Relaxed structures: CsSrCl3

In CsSrCl3, a fraction x of the Cs atoms was replaced by Rb. Every composition used one cell of 10 atoms with 2 of these sites, and the atoms and the lattice relaxed.

CsSrCl3 (P4/mbm), relaxed in HSE06 (VASP):
{"group": "P4/mbm", "cell": {"a": 7.909, "c": 5.763}, "sites": [["Cl", "2b", 0, 0, 0.5], ["Cl", "4g", 0.1906, 0.6906, 0], ["Cs", "2c", 0, 0.5, 0.5], ["Sr", "2a", 0, 0, 0]]}

CsSrCl3 (P4/mbm), relaxed in PBEsol (GPAW):
{"group": "P4/mbm", "cell": {"a": 7.741, "c": 5.697}, "sites": [["Cl", "2b", 0, 0, 0.5], ["Cl", "4g", 0.1839, 0.6839, 0], ["Cs", "2c", 0, 0.5, 0.5], ["Sr", "2a", 0, 0, 0]]}

CsSrCl3 (P4/mbm), relaxed in r2SCAN (VASP):
{"group": "P4/mbm", "cell": {"a": 7.858, "c": 5.755}, "sites": [["Cl", "2b", 0, 0, 0.5], ["Cl", "4g", 0.1894, 0.6894, 0], ["Cs", "2c", 0, 0.5, 0.5], ["Sr", "2a", 0, 0, 0]]}

CsSrCl3 (P4/mbm), relaxed in rev-vdW-DF2 (Quantum ESPRESSO):
{"group": "P4/mbm", "cell": {"a": 7.795, "c": 5.74}, "sites": [["Cl", "2b", 0, 0, 0.5], ["Cl", "4g", 0.186, 0.686, 0], ["Cs", "2c", 0, 0.5, 0.5], ["Sr", "2a", 0, 0, 0]]}

CsSrCl3 (P4/mbm), relaxed in TPSS (VASP):
{"group": "P4/mbm", "cell": {"a": 7.984, "c": 5.791}, "sites": [["Cl", "2b", 0, 0, 0.5], ["Cl", "4g", 0.1935, 0.6935, 0], ["Cs", "2c", 0, 0.5, 0.5], ["Sr", "2a", 0, 0, 0]]}

CsSrCl3 (P4/mbm), relaxed in mBEEF (VASP):
{"group": "P4/mbm", "cell": {"a": 7.939, "c": 5.801}, "sites": [["Cl", "2b", 0, 0, 0.5], ["Cl", "4g", 0.1916, 0.6916, 0], ["Cs", "2c", 0, 0.5, 0.5], ["Sr", "2a", 0, 0, 0]]}

CsSrCl3 (P4/mbm), relaxed in HSEsol (VASP):
{"group": "P4/mbm", "cell": {"a": 7.766, "c": 5.702}, "sites": [["Cl", "2b", 0, 0, 0.5], ["Cl", "4g", 0.1855, 0.6855, 0], ["Cs", "2c", 0, 0.5, 0.5], ["Sr", "2a", 0, 0, 0]]}

CsSrCl3 (P4/mbm), relaxed in PBEsol+D3(BJ) (SIESTA):
{"group": "P4/mbm", "cell": {"a": 7.582, "c": 5.677}, "sites": [["Cl", "2b", 0, 0, 0.5], ["Cl", "4g", 0.175, 0.675, 0], ["Cs", "2c", 0, 0.5, 0.5], ["Sr", "2a", 0, 0, 0]]}

CsRbSr2Cl6 (Cmmm), unstable to distortion according to a learned potential, relaxed in PBEsol (GPAW):
{"group": "Cmmm", "cell": {"a": 10.86, "b": 10.862, "c": 5.68}, "sites": [["Cl", "4f", 0.25, 0.25, 0.5], ["Cl", "4g", 0.1733, 0.5, 0], ["Cl", "4i", 0, 0.1788, 0], ["Cs", "2d", 0, 0, 0.5], ["Rb", "2c", 0, 0.5, 0.5], ["Sr", "4e", 0.25, 0.25, 0]]}

CsRbSr2Cl6 (Cmmm), unstable to distortion according to a learned potential, relaxed in r2SCAN (VASP):
{"group": "Cmmm", "cell": {"a": 11.0, "b": 11.011, "c": 5.743}, "sites": [["Cl", "4f", 0.25, 0.25, 0.5], ["Cl", "4g", 0.1763, 0.5, 0], ["Cl", "4i", 0, 0.1822, 0], ["Cs", "2d", 0, 0, 0.5], ["Rb", "2c", 0, 0.5, 0.5], ["Sr", "4e", 0.25, 0.25, 0]]}

CsRbSr2Cl6 (Cmmm), unstable to distortion according to a learned potential, relaxed in rev-vdW-DF2 (Quantum ESPRESSO):
{"group": "Cmmm", "cell": {"a": 10.923, "b": 10.937, "c": 5.727}, "sites": [["Cl", "4f", 0.25, 0.25, 0.5], ["Cl", "4g", 0.1746, 0.5, 0], ["Cl", "4i", 0, 0.1798, 0], ["Cs", "2d", 0, 0, 0.5], ["Rb", "2c", 0, 0.5, 0.5], ["Sr", "4e", 0.25, 0.25, 0]]}

CsRbSr2Cl6 (Cmmm), unstable to distortion according to a learned potential, relaxed in TPSS (VASP):
{"group": "Cmmm", "cell": {"a": 11.188, "b": 11.203, "c": 5.777}, "sites": [["Cl", "4f", 0.25, 0.25, 0.5], ["Cl", "4g", 0.1819, 0.5, 0], ["Cl", "4i", 0, 0.1867, 0], ["Cs", "2d", 0, 0, 0.5], ["Rb", "2c", 0, 0.5, 0.5], ["Sr", "4e", 0.25, 0.25, 0]]}

CsRbSr2Cl6 (Cmmm), unstable to distortion according to a learned potential, relaxed in mBEEF (VASP):
{"group": "Cmmm", "cell": {"a": 11.094, "b": 11.118, "c": 5.785}, "sites": [["Cl", "4f", 0.25, 0.25, 0.5], ["Cl", "4g", 0.1776, 0.5, 0], ["Cl", "4i", 0, 0.1836, 0], ["Cs", "2d", 0, 0, 0.5], ["Rb", "2c", 0, 0.5, 0.5], ["Sr", "4e", 0.25, 0.25, 0]]}

CsRbSr2Cl6 (Cmmm), unstable to distortion according to a learned potential, relaxed in HSEsol (VASP):
{"group": "Cmmm", "cell": {"a": 10.891, "b": 10.895, "c": 5.687}, "sites": [["Cl", "4f", 0.25, 0.25, 0.5], ["Cl", "4g", 0.1743, 0.5, 0], ["Cl", "4i", 0, 0.1796, 0], ["Cs", "2d", 0, 0, 0.5], ["Rb", "2c", 0, 0.5, 0.5], ["Sr", "4e", 0.25, 0.25, 0]]}

CsRbSr2Cl6 (Cmmm), unstable to distortion according to a learned potential, relaxed in PBEsol+D3(BJ) (SIESTA):
{"group": "Cmmm", "cell": {"a": 10.651, "b": 10.658, "c": 5.653}, "sites": [["Cl", "4f", 0.25, 0.25, 0.5], ["Cl", "4g", 0.1717, 0, 0], ["Cl", "4i", 0, 0.3335, 0], ["Cs", "2d", 0, 0, 0.5], ["Rb", "2c", 0, 0.5, 0.5], ["Sr", "4e", 0.25, 0.25, 0]]}

RbSrCl3 (P4/mbm), unstable to distortion according to a learned potential, relaxed in HSE06 (VASP):
{"group": "P4/mbm", "cell": {"a": 7.771, "c": 5.719}, "sites": [["Cl", "2b", 0, 0, 0.5], ["Cl", "4g", 0.1735, 0.6735, 0], ["Rb", "2c", 0, 0.5, 0.5], ["Sr", "2a", 0, 0, 0]]}

RbSrCl3 (P4/mbm), unstable to distortion according to a learned potential, relaxed in PBEsol (GPAW):
{"group": "P4/mbm", "cell": {"a": 7.621, "c": 5.652}, "sites": [["Cl", "2b", 0, 0, 0.5], ["Cl", "4g", 0.1692, 0.6692, 0], ["Rb", "2c", 0, 0.5, 0.5], ["Sr", "2a", 0, 0, 0]]}

RbSrCl3 (P4/mbm), unstable to distortion according to a learned potential, relaxed in rev-vdW-DF2 (Quantum ESPRESSO):
{"group": "P4/mbm", "cell": {"a": 7.667, "c": 5.699}, "sites": [["Cl", "2b", 0, 0, 0.5], ["Cl", "4g", 0.1701, 0.6701, 0], ["Rb", "2c", 0, 0.5, 0.5], ["Sr", "2a", 0, 0, 0]]}

RbSrCl3 (P4/mbm), unstable to distortion according to a learned potential, relaxed in TPSS (VASP):
{"group": "P4/mbm", "cell": {"a": 7.849, "c": 5.753}, "sites": [["Cl", "2b", 0, 0, 0.5], ["Cl", "4g", 0.1762, 0.6762, 0], ["Rb", "2c", 0, 0.5, 0.5], ["Sr", "2a", 0, 0, 0]]}

RbSrCl3 (P4/mbm), unstable to distortion according to a learned potential, relaxed in mBEEF (VASP):
{"group": "P4/mbm", "cell": {"a": 7.777, "c": 5.751}, "sites": [["Cl", "2b", 0, 0, 0.5], ["Cl", "4g", 0.1723, 0.6723, 0], ["Rb", "2c", 0, 0.5, 0.5], ["Sr", "2a", 0, 0, 0]]}

RbSrCl3 (P4/mbm), unstable to distortion according to a learned potential, relaxed in PBEsol+D3(BJ) (SIESTA):
{"group": "P4/mbm", "cell": {"a": 7.49, "c": 5.619}, "sites": [["Cl", "2b", 0, 0, 0.5], ["Cl", "4g", 0.1641, 0.6641, 0], ["Rb", "2c", 0, 0.5, 0.5], ["Sr", "2a", 0, 0, 0]]}
